Relaxed point defects in TlCl (Cmcm)

Each is one defect in a periodic cell, named by the atoms that it adds and removes. Nearby atoms may have rearranged, and its site needn't be the most stable one. Unless it was free, the lattice is the bulk crystal's, which may come from another functional.

One Cl vacancy (Cl23Tl24, charge +1), relaxed in r2SCAN+rVV10:
47
Lattice="0 11.8748 0 12.3928 0 0 6.1964 5.9374 -9.5761" pbc="T T T"
Cl 10.272 7.57 -8.383
Cl 14.508 7.568 -8.378
Tl 10.309 10.537 -8.385
Tl 14.475 10.535 -8.381
Tl 6.197 10.84 -8.378
Cl 8.201 13.483 -8.382
Cl 12.39 13.533 -8.377
Cl 16.584 13.478 -8.377
Tl 8.283 16.462 -8.384
Tl 12.393 16.488 -8.384
Tl 16.507 16.459 -8.39
Tl 12.386 7.238 -6.052
Cl 10.3 4.287 -5.998
Cl 14.487 4.288 -6.003
Cl 4.173 10.202 -6.014
Cl 8.219 10.2 -6.013
Cl 12.389 10.21 -5.996
Tl 10.329 13.187 -6.009
Tl 14.451 13.186 -6.008
Cl 6.198 4.327 -5.941
Tl 4.101 7.235 -5.902
Tl 8.284 7.236 -5.896
Tl 6.195 13.286 -5.866
Cl 10.286 7.578 -3.66
Cl 14.493 7.571 -3.669
Tl 14.46 10.549 -3.655
Tl 10.318 10.557 -3.654
Tl 12.394 4.611 -3.605
Cl 6.195 7.577 -3.553
Tl 6.196 10.549 -3.595
Cl 12.389 13.511 -3.635
Tl 4.123 4.618 -3.537
Tl 8.281 4.625 -3.53
Cl 4.093 13.512 -3.523
Cl 8.297 13.519 -3.52
Tl 2.094 1.308 -1.283
Tl 10.295 1.306 -1.28
Tl 12.396 7.341 -1.315
Cl 2.026 4.276 -1.179
Cl 6.198 4.271 -1.197
Cl 10.371 4.269 -1.175
Tl 4.133 7.254 -1.172
Tl 8.252 7.252 -1.167
Cl 4.101 10.23 -1.192
Cl 8.285 10.225 -1.189
Cl 12.394 10.265 -1.249
Tl 6.195 1.3 -1.128

One Cl vacancy (Cl23Tl24, charge -1), relaxed in r2SCAN+rVV10:
47
Lattice="0 11.8748 0 12.3928 0 0 6.1964 5.9374 -9.5761" pbc="T T T"
Cl 10.304 7.626 -8.406
Cl 14.49 7.644 -8.371
Tl 10.324 10.608 -8.371
Tl 14.461 10.624 -8.4
Cl 12.394 13.549 -8.397
Cl 8.339 13.594 -8.378
Cl 16.44 13.593 -8.424
Tl 8.245 16.516 -8.369
Tl 12.388 16.535 -8.372
Tl 16.537 16.508 -8.374
Tl 6.185 9.983 -8.345
Tl 4.312 7.327 -6.168
Tl 8.005 7.326 -6.241
Tl 6.14 12.945 -6.209
Cl 6.165 4.219 -6.026
Cl 10.346 4.299 -5.98
Cl 14.439 4.282 -5.996
Cl 4.093 10.269 -5.958
Cl 12.393 10.285 -5.988
Tl 12.366 7.329 -5.937
Cl 8.3 10.234 -5.947
Tl 10.322 13.186 -5.935
Tl 14.451 13.179 -5.946
Tl 4.14 4.601 -3.683
Tl 8.245 4.628 -3.697
Cl 8.223 13.516 -3.675
Tl 12.383 4.665 -3.605
Cl 6.196 7.608 -3.641
Cl 14.458 7.568 -3.605
Tl 6.2 10.604 -3.573
Cl 4.142 13.476 -3.616
Cl 12.396 13.555 -3.57
Cl 10.354 7.629 -3.545
Tl 10.332 10.62 -3.459
Tl 14.434 10.562 -3.482
Tl 8.277 7.252 -1.277
Tl 6.227 1.373 -1.242
Cl 2.081 4.317 -1.194
Cl 6.194 4.329 -1.194
Cl 10.285 4.271 -1.238
Tl 4.144 7.247 -1.246
Cl 4.147 10.222 -1.181
Cl 8.227 10.234 -1.186
Cl 12.413 10.134 -1.141
Tl 1.889 1.391 -1.029
Tl 12.455 7.059 -1.025
Tl 10.62 1.386 -0.919

One Tl vacancy (Cl24Tl23, charge -1), relaxed in r2SCAN+rVV10:
47
Lattice="0 11.8748 0 12.3928 0 0 6.1964 5.9374 -9.5761" pbc="T T T"
Cl 6.198 7.452 -8.385
Cl 10.341 7.599 -8.377
Cl 14.452 7.6 -8.384
Tl 10.218 10.573 -8.385
Tl 14.578 10.574 -8.389
Cl 8.305 13.519 -8.386
Cl 12.394 13.54 -8.384
Cl 16.486 13.518 -8.381
Tl 8.254 16.536 -8.387
Tl 12.398 16.516 -8.385
Tl 16.547 16.535 -8.384
Tl 6.21 12.982 -6.164
Cl 6.205 4.157 -6.083
Cl 10.348 4.298 -5.973
Cl 14.446 4.294 -5.978
Tl 4.151 7.338 -6.013
Tl 8.235 7.327 -6.015
Tl 12.396 7.292 -5.954
Cl 12.399 10.248 -6.011
Tl 10.334 13.19 -5.971
Tl 14.457 13.179 -5.969
Cl 4.079 10.264 -5.902
Cl 8.326 10.251 -5.902
Tl 4.186 4.617 -3.662
Tl 8.219 4.627 -3.655
Tl 12.399 4.654 -3.586
Cl 6.199 7.615 -3.601
Cl 10.355 7.592 -3.564
Cl 14.441 7.583 -3.57
Tl 6.199 10.601 -3.607
Cl 4.148 13.515 -3.617
Cl 8.244 13.527 -3.617
Cl 12.394 13.55 -3.583
Tl 10.375 10.561 -3.54
Tl 14.419 10.557 -3.532
Cl 2.135 4.315 -1.29
Cl 10.267 4.3 -1.295
Tl 2.053 1.386 -1.172
Tl 6.195 1.356 -1.227
Tl 10.354 1.375 -1.172
Cl 6.2 4.317 -1.178
Tl 4.132 7.247 -1.218
Tl 8.259 7.258 -1.213
Cl 4.157 10.232 -1.212
Cl 8.25 10.237 -1.211
Cl 12.395 10.088 -1.108
Tl 12.385 7.037 -1.026

One interstitial Cl atom (Cl25Tl24, charge +1), relaxed in r2SCAN+rVV10:
49
Lattice="0 11.8748 0 12.3928 0 0 6.1964 5.9374 -9.5761" pbc="T T T"
Cl 17.58 8.862 -9.539
Cl 14.471 7.421 -8.445
Tl 10.461 10.51 -8.38
Cl 12.433 13.436 -8.361
Cl 16.508 13.437 -8.407
Tl 12.435 16.409 -8.399
Tl 8.329 16.587 -8.382
Cl 10.346 7.552 -8.312
Tl 14.6 10.393 -8.344
Cl 8.317 13.646 -8.314
Tl 16.522 16.405 -8.325
Cl 6.506 7.756 -7.955
Tl 6.627 11.045 -8.029
Cl 12.552 10.093 -6.059
Cl 10.367 4.235 -5.957
Cl 14.507 4.205 -5.978
Tl 12.47 7.118 -6.047
Tl 10.313 13.148 -5.978
Tl 14.421 13.11 -5.986
Cl 6.159 4.359 -5.921
Tl 4.065 7.267 -5.889
Cl 4.21 10.233 -5.948
Tl 8.331 7.175 -5.786
Cl 8.428 10.114 -5.804
Tl 5.952 13.347 -5.773
Tl 10.62 10.35 -3.768
Tl 8.24 4.634 -3.724
Cl 8.135 13.577 -3.723
Tl 12.492 4.561 -3.645
Cl 10.417 7.464 -3.6
Cl 6.196 7.582 -3.578
Cl 14.446 7.625 -3.552
Tl 6.254 10.544 -3.556
Cl 12.357 13.464 -3.582
Tl 4.099 4.709 -3.494
Tl 14.542 10.596 -3.544
Cl 4.014 13.606 -3.48
Cl 10.075 4.052 -1.553
Tl 9.941 12.653 -1.51
Tl 6.096 1.312 -1.151
Tl 1.965 1.439 -1.191
Cl 6.218 4.269 -1.217
Tl 8.23 7.116 -1.15
Tl 12.44 7.304 -1.204
Cl 8.255 10.052 -1.212
Cl 4.13 10.263 -1.171
Cl 2.09 4.405 -1.095
Tl 4.124 7.285 -1.132
Cl 12.44 10.275 -1.129

One interstitial Cl atom (Cl25Tl24, charge -1), relaxed in r2SCAN+rVV10:
49
Lattice="0 11.8748 0 12.3928 0 0 6.1964 5.9374 -9.5761" pbc="T T T"
Tl 16.588 16.547 -8.663
Tl 7.983 16.452 -8.624
Cl 6.13 7.698 -8.461
Cl 14.383 7.58 -8.369
Cl 10.304 7.678 -8.352
Cl 8.184 13.536 -8.416
Cl 16.486 13.578 -8.414
Tl 12.255 16.656 -8.447
Tl 6.053 10.724 -8.306
Cl 12.335 13.641 -8.302
Tl 14.186 10.499 -8.161
Tl 10.393 10.64 -8.133
Cl 14.551 4.344 -6.496
Cl 9.918 4.327 -6.445
Cl 6.172 4.358 -6.116
Tl 4.012 7.224 -6.089
Tl 8.133 7.313 -6.069
Tl 14.558 13.204 -6.138
Cl 4.065 10.201 -5.981
Cl 8.149 10.31 -6.014
Tl 6.227 13.285 -5.998
Tl 10.303 13.369 -5.949
Tl 12.172 6.952 -5.718
Cl 12.262 10.043 -5.712
Tl 14.081 3.8 -3.604
Tl 4.739 4.799 -3.595
Tl 8.621 4.803 -3.613
Cl 11.538 4.781 -3.637
Cl 14.46 7.365 -3.61
Cl 6.111 7.647 -3.608
Cl 10.019 7.831 -3.599
Tl 14.365 10.535 -3.593
Tl 6.094 10.615 -3.611
Tl 10.173 10.755 -3.583
Cl 12.435 13.193 -3.583
Cl 4.216 13.52 -3.604
Cl 8.183 13.708 -3.595
Tl 12.203 6.906 -1.49
Cl 12.264 9.993 -1.494
Tl 6.197 1.398 -1.201
Tl 10.272 1.535 -1.217
Cl 4.08 10.23 -1.213
Cl 8.129 10.306 -1.181
Cl 6.19 4.364 -1.082
Tl 4.006 7.248 -1.107
Tl 8.124 7.302 -1.127
Tl 2.144 1.348 -1.045
Cl 9.947 4.388 -0.78
Cl 2.146 4.369 -0.709

One interstitial Tl atom (Cl24Tl25, charge +3), relaxed in r2SCAN+rVV10:
49
Lattice="0 11.8748 0 12.3928 0 0 6.1964 5.9374 -9.5761" pbc="T T T"
Tl 10.308 10.505 -8.619
Cl 10.297 7.607 -8.469
Cl 8.323 13.653 -8.457
Cl 12.354 13.691 -8.5
Tl 8.189 16.747 -8.497
Tl 12.441 16.797 -8.478
Cl 16.497 13.475 -8.358
Cl 6.194 7.568 -8.282
Cl 14.394 7.575 -8.266
Tl 6.127 10.489 -8.301
Tl 14.425 10.486 -8.294
Tl 16.502 16.44 -8.108
Tl 10.371 13.684 -6.837
Cl 10.298 4.33 -6.221
Cl 6.305 4.284 -5.972
Cl 14.287 4.273 -5.981
Tl 8.247 7.313 -5.976
Cl 8.318 10.308 -6.01
Cl 12.276 10.301 -5.993
Tl 6.148 13.187 -5.995
Tl 14.474 13.176 -5.982
Tl 4.093 7.265 -5.894
Tl 12.316 7.312 -5.949
Cl 4.095 10.227 -5.937
Tl 10.265 11.877 -4.783
Tl 4.096 4.599 -3.684
Tl 12.339 4.536 -3.61
Tl 8.272 4.579 -3.627
Cl 6.313 7.588 -3.601
Cl 14.298 7.588 -3.601
Tl 6.129 10.559 -3.593
Tl 14.455 10.564 -3.586
Cl 8.307 13.449 -3.577
Cl 12.264 13.429 -3.567
Cl 4.102 13.513 -3.642
Cl 10.33 7.535 -3.359
Tl 10.285 10.053 -2.742
Tl 4.117 7.299 -1.47
Tl 2.045 1.38 -1.27
Tl 6.138 1.387 -1.285
Cl 2.011 4.295 -1.292
Cl 6.202 4.303 -1.317
Cl 4.114 10.266 -1.218
Cl 10.292 4.262 -1.106
Tl 8.206 6.957 -1.097
Tl 12.464 6.975 -1.087
Cl 8.274 10.056 -1.095
Cl 12.302 10.079 -1.105
Tl 10.28 1.364 -0.952

One interstitial Tl atom (Cl24Tl25, charge +1), relaxed in r2SCAN+rVV10:
49
Lattice="0 11.8748 0 12.3928 0 0 6.1964 5.9374 -9.5761" pbc="T T T"
Tl 6.184 10.662 -8.472
Tl 8.338 16.505 -8.48
Cl 6.231 7.681 -8.419
Cl 10.378 7.654 -8.401
Cl 14.478 7.733 -8.372
Tl 10.426 10.63 -8.435
Cl 8.324 13.611 -8.385
Cl 12.417 13.618 -8.387
Cl 16.569 13.617 -8.389
Tl 12.398 16.599 -8.364
Tl 16.626 16.586 -8.351
Tl 14.453 10.624 -8.225
Tl 8.273 7.184 -6.303
Cl 8.284 10.377 -6.335
Tl 6.307 13.276 -6.089
Tl 10.341 13.303 -6.1
Cl 6.287 4.337 -6.01
Cl 10.347 4.354 -5.997
Cl 14.491 4.377 -6.021
Tl 4.136 7.273 -5.999
Tl 12.455 7.279 -5.987
Cl 4.177 10.257 -5.992
Tl 14.513 13.305 -5.992
Cl 12.391 10.27 -5.925
Tl 4.181 4.654 -3.62
Tl 8.309 4.681 -3.632
Tl 12.451 4.668 -3.591
Cl 10.553 7.338 -3.585
Cl 6.053 7.412 -3.606
Cl 14.504 7.593 -3.607
Tl 8.353 9.184 -3.645
Tl 14.488 10.545 -3.617
Tl 5.791 10.991 -3.563
Cl 4.163 13.539 -3.606
Cl 8.304 13.489 -3.615
Cl 12.489 13.56 -3.594
Tl 10.791 11.126 -3.509
Tl 2.117 1.376 -1.202
Cl 2.135 4.335 -1.181
Cl 6.306 4.398 -1.21
Cl 10.267 4.41 -1.179
Tl 4.136 7.236 -1.207
Tl 12.469 7.287 -1.197
Cl 4.158 10.24 -1.208
Cl 12.46 10.269 -1.201
Tl 6.304 1.478 -1.128
Tl 10.266 1.503 -1.054
Tl 8.289 7.174 -0.944
Cl 8.311 10.437 -0.944

One interstitial Tl atom (Cl24Tl25, charge +2, atomic moments summing to 0.8 μB), relaxed in r2SCAN+rVV10:
49
Lattice="0 11.8748 0 12.3928 0 0 6.1964 5.9374 -9.5761" pbc="T T T"
Tl 10.295 10.575 -8.493
Cl 8.203 13.69 -8.474
Cl 12.446 13.674 -8.517
Tl 8.174 16.762 -8.455
Tl 12.429 16.761 -8.454
Cl 14.447 7.548 -8.366
Cl 6.147 7.555 -8.36
Cl 10.3 7.667 -8.405
Cl 16.492 13.468 -8.409
Tl 6.111 10.479 -8.326
Tl 14.459 10.477 -8.328
Tl 16.5 16.438 -8.21
Tl 10.349 13.857 -6.818
Cl 10.289 4.556 -6.079
Cl 6.237 4.291 -5.992
Cl 14.362 4.271 -6
Tl 8.204 7.304 -5.975
Tl 12.393 7.294 -5.98
Cl 8.22 10.259 -6.012
Cl 12.373 10.252 -5.996
Tl 6.144 13.187 -6.011
Tl 14.468 13.168 -6.001
Tl 4.101 7.249 -5.929
Cl 4.102 10.215 -5.939
Tl 10.282 11.871 -4.787
Tl 4.103 4.617 -3.647
Tl 8.211 4.579 -3.602
Tl 12.397 4.56 -3.6
Cl 6.237 7.596 -3.579
Cl 14.359 7.578 -3.583
Tl 6.131 10.574 -3.575
Tl 14.456 10.556 -3.569
Cl 4.101 13.527 -3.639
Cl 8.218 13.495 -3.575
Cl 12.37 13.478 -3.569
Cl 10.327 7.309 -3.499
Tl 10.288 9.883 -2.758
Tl 4.104 7.303 -1.368
Tl 2.082 1.382 -1.252
Tl 6.126 1.397 -1.249
Cl 10.295 4.202 -1.172
Cl 2.06 4.305 -1.212
Cl 6.153 4.327 -1.217
Cl 4.111 10.274 -1.168
Tl 10.301 1.293 -1.083
Tl 8.19 6.985 -1.133
Tl 12.447 6.975 -1.113
Cl 12.415 10.049 -1.086
Cl 8.171 10.074 -1.076

Cl in place of one Tl atom (Cl25Tl23, charge -2), loosely relaxed in r2SCAN+rVV10:
48
Lattice="0 11.8748 0 12.3928 0 0 6.1964 5.9374 -9.5761" pbc="T T T"
Cl 6.162 7.206 -8.352
Cl 14.453 7.65 -8.385
Cl 10.275 7.652 -8.372
Cl 6.537 10.577 -8.409
Tl 9.524 10.632 -8.384
Tl 14.573 10.64 -8.401
Cl 16.436 13.469 -8.384
Cl 8.402 13.64 -8.389
Cl 12.409 13.586 -8.384
Tl 16.582 16.491 -8.367
Tl 8.272 16.597 -8.393
Tl 12.402 16.558 -8.388
Tl 6.238 12.656 -6.341
Cl 6.257 4.028 -6.201
Cl 10.368 4.297 -5.996
Cl 14.426 4.315 -5.968
Tl 8.212 7.31 -5.965
Tl 4.121 7.381 -6
Tl 12.357 7.434 -5.998
Cl 12.399 10.351 -5.98
Tl 10.379 13.165 -5.963
Tl 14.456 13.178 -5.917
Cl 3.963 10.291 -5.801
Cl 8.448 10.206 -5.548
Tl 4.329 4.596 -3.838
Tl 8.178 4.577 -3.739
Tl 12.374 4.773 -3.684
Cl 10.342 7.593 -3.597
Cl 14.462 7.586 -3.616
Cl 6.178 7.694 -3.612
Cl 4.117 13.492 -3.575
Cl 8.272 13.519 -3.557
Cl 12.378 13.622 -3.568
Tl 6.168 10.729 -3.513
Tl 14.378 10.517 -3.431
Tl 10.511 10.552 -3.39
Cl 2.282 4.291 -1.669
Cl 10.146 4.311 -1.403
Tl 8.26 7.279 -1.274
Tl 2.02 1.41 -1.197
Tl 10.34 1.398 -1.163
Tl 6.161 1.501 -1.183
Cl 6.2 4.419 -1.204
Tl 4.169 7.188 -1.233
Cl 4.183 10.21 -1.188
Cl 8.234 10.277 -1.214
Cl 12.429 10.007 -0.99
Tl 12.391 6.732 -0.87

Tl in place of one Cl atom (Cl23Tl25, charge +2), relaxed in r2SCAN+rVV10:
48
Lattice="0 11.8748 0 12.3928 0 0 6.1964 5.9374 -9.5761" pbc="T T T"
Tl 6.148 6.596 -8.388
Cl 14.574 7.537 -8.377
Cl 10.239 7.55 -8.388
Tl 10.339 10.524 -8.392
Tl 14.463 10.513 -8.379
Tl 6.2 10.802 -8.363
Cl 8.218 13.438 -8.388
Cl 16.545 13.417 -8.382
Cl 12.397 13.547 -8.38
Tl 8.614 16.322 -8.375
Tl 16.135 16.291 -8.39
Tl 12.388 16.492 -8.384
Cl 6.154 4.474 -6.176
Tl 12.396 7.252 -6.058
Cl 10.355 4.25 -5.955
Cl 14.435 4.26 -5.951
Cl 4.159 10.245 -5.996
Cl 8.233 10.23 -6.008
Cl 12.393 10.213 -5.977
Tl 10.365 13.139 -6.006
Tl 14.405 13.146 -5.992
Tl 6.176 13.373 -5.904
Tl 4.016 7.316 -5.779
Tl 8.364 7.304 -5.809
Tl 10.32 10.552 -3.651
Tl 8.285 4.625 -3.55
Tl 12.394 4.664 -3.585
Cl 6.2 7.596 -3.589
Cl 10.299 7.586 -3.645
Cl 14.467 7.624 -3.631
Tl 6.192 10.596 -3.617
Tl 14.442 10.579 -3.628
Cl 8.261 13.519 -3.579
Cl 12.38 13.544 -3.603
Tl 4.127 4.632 -3.539
Cl 4.119 13.541 -3.539
Tl 2.173 1.394 -1.378
Tl 10.201 1.369 -1.414
Tl 12.382 7.41 -1.259
Cl 8.227 10.175 -1.252
Cl 2.033 4.33 -1.191
Cl 6.202 4.268 -1.22
Cl 10.355 4.299 -1.196
Tl 4.174 7.233 -1.182
Tl 8.205 7.196 -1.184
Cl 4.148 10.213 -1.227
Tl 6.204 1.306 -1.12
Cl 12.408 10.434 -1.044

Tl in place of one Cl atom (Cl23Tl25, charge -4), loosely relaxed in r2SCAN+rVV10:
48
Lattice="0 11.8748 0 12.3928 0 0 6.1964 5.9374 -9.5761" pbc="T T T"
Cl 14.316 7.514 -8.585
Tl 6.094 10.189 -8.467
Tl 15.273 10.404 -8.472
Cl 16.328 13.614 -8.492
Cl 8.407 13.473 -8.36
Cl 12.398 13.574 -8.419
Tl 8.324 16.572 -8.408
Tl 12.383 16.577 -8.359
Tl 16.506 16.631 -8.407
Tl 9.415 10.269 -8.34
Tl 6.288 7.382 -8.187
Cl 10.508 7.427 -8.192
Tl 6.137 12.67 -6.355
Cl 6.168 15.689 -6.356
Cl 14.45 4.224 -6.05
Tl 14.385 13.041 -6.099
Cl 10.299 4.223 -5.954
Tl 4.095 7.451 -6.042
Tl 10.366 13.058 -6.011
Tl 12.674 7.591 -5.851
Cl 12.419 10.428 -5.891
Tl 8.28 7.289 -5.823
Cl 3.871 10.366 -5.554
Cl 8.449 10.344 -5.458
Tl 7.924 4.5 -3.864
Tl 4.277 4.651 -3.95
Tl 12.394 4.839 -3.835
Cl 4.154 13.604 -3.835
Cl 6.111 7.696 -3.636
Cl 8.217 13.526 -3.607
Cl 12.458 13.708 -3.597
Cl 10.503 7.733 -3.463
Tl 6.18 10.75 -3.465
Cl 14.44 7.843 -3.277
Tl 10.528 10.691 -3.305
Tl 14.46 10.873 -3.224
Cl 10.185 4.371 -1.804
Cl 2.202 4.429 -1.747
Tl 6.039 1.489 -1.255
Tl 8.202 7.149 -1.274
Cl 6.142 4.363 -1.211
Tl 4.177 7.067 -1.167
Cl 4.248 10.139 -1.167
Cl 8.203 10.146 -1.233
Tl 10.576 1.446 -1.148
Tl 1.978 1.538 -1.029
Tl 12.413 6.916 -0.964
Cl 12.409 9.984 -0.932

Tl in place of one Cl atom (Cl23Tl25, charge +1, atomic moments summing to 0.4 μB), relaxed in r2SCAN+rVV10:
48
Lattice="0 11.8748 0 12.3928 0 0 6.1964 5.9374 -9.5761" pbc="T T T"
Tl 6.159 6.604 -8.38
Cl 14.407 7.548 -8.391
Cl 10.387 7.553 -8.38
Tl 10.372 10.56 -8.39
Tl 14.44 10.553 -8.384
Tl 6.231 10.77 -8.359
Cl 16.539 13.333 -8.424
Cl 8.224 13.353 -8.362
Cl 12.391 13.536 -8.383
Tl 8.696 16.345 -8.39
Tl 16.047 16.337 -8.367
Tl 12.383 16.479 -8.389
Cl 6.154 4.427 -6.2
Tl 12.393 7.238 -5.979
Cl 4.094 10.211 -6.031
Cl 8.306 10.189 -6.031
Cl 12.39 10.227 -5.971
Tl 10.367 13.187 -5.972
Tl 14.417 13.217 -5.977
Tl 6.154 13.342 -5.954
Cl 10.405 4.312 -5.856
Tl 8.427 7.232 -5.906
Tl 3.938 7.262 -5.886
Cl 14.36 4.335 -5.83
Tl 6.19 10.564 -3.728
Cl 8.234 13.533 -3.66
Cl 6.184 7.567 -3.65
Cl 14.466 7.685 -3.568
Tl 10.333 10.566 -3.645
Tl 14.414 10.63 -3.644
Cl 12.391 13.536 -3.553
Cl 4.126 13.592 -3.609
Tl 8.276 4.627 -3.545
Tl 4.151 4.671 -3.541
Tl 12.389 4.65 -3.457
Cl 10.324 7.613 -3.55
Tl 2.246 1.327 -1.278
Tl 10.148 1.296 -1.316
Cl 8.177 10.225 -1.344
Cl 4.208 10.269 -1.349
Tl 6.203 1.288 -1.206
Cl 6.198 4.274 -1.225
Tl 8.204 7.237 -1.224
Tl 4.159 7.28 -1.219
Tl 12.396 7.407 -1.22
Cl 10.313 4.248 -1.143
Cl 2.085 4.281 -1.15
Cl 12.417 10.403 -1.006

Tl in place of one Cl atom (Cl23Tl25, charge -3, atomic moments summing to 0.4 μB), loosely relaxed in r2SCAN+rVV10:
48
Lattice="0 11.8748 0 12.3928 0 0 6.1964 5.9374 -9.5761" pbc="T T T"
Tl 6.106 10.195 -8.676
Cl 14.323 7.534 -8.538
Tl 15.172 10.418 -8.455
Cl 16.356 13.593 -8.488
Tl 9.497 10.303 -8.364
Cl 8.411 13.506 -8.371
Cl 12.402 13.568 -8.392
Tl 8.348 16.575 -8.359
Tl 12.382 16.571 -8.362
Tl 16.473 16.601 -8.376
Cl 10.481 7.446 -8.243
Tl 6.289 7.408 -8.109
Tl 6.12 12.686 -6.382
Cl 6.184 15.721 -6.324
Tl 14.388 13.061 -6.066
Cl 10.314 4.221 -5.964
Cl 14.453 4.235 -6.033
Tl 3.985 7.39 -5.979
Tl 10.373 13.064 -6.017
Tl 12.575 7.577 -5.867
Cl 12.426 10.423 -5.894
Tl 8.374 7.259 -5.749
Cl 3.937 10.319 -5.616
Cl 8.389 10.275 -5.536
Tl 4.295 4.598 -3.904
Tl 7.962 4.465 -3.836
Tl 12.394 4.838 -3.823
Cl 4.19 13.554 -3.797
Cl 6.113 7.672 -3.657
Cl 8.21 13.488 -3.633
Cl 12.443 13.709 -3.594
Tl 6.188 10.709 -3.457
Cl 10.507 7.737 -3.408
Cl 14.443 7.822 -3.315
Tl 10.467 10.712 -3.338
Tl 14.479 10.844 -3.283
Cl 2.198 4.427 -1.733
Cl 10.208 4.375 -1.747
Tl 8.182 7.146 -1.264
Tl 6.084 1.454 -1.242
Cl 6.148 4.342 -1.209
Tl 4.191 7.092 -1.173
Cl 8.221 10.157 -1.2
Tl 1.975 1.544 -1.08
Tl 10.54 1.457 -1.147
Cl 4.21 10.15 -1.143
Tl 12.426 7.077 -1.015
Cl 12.425 10.135 -0.956
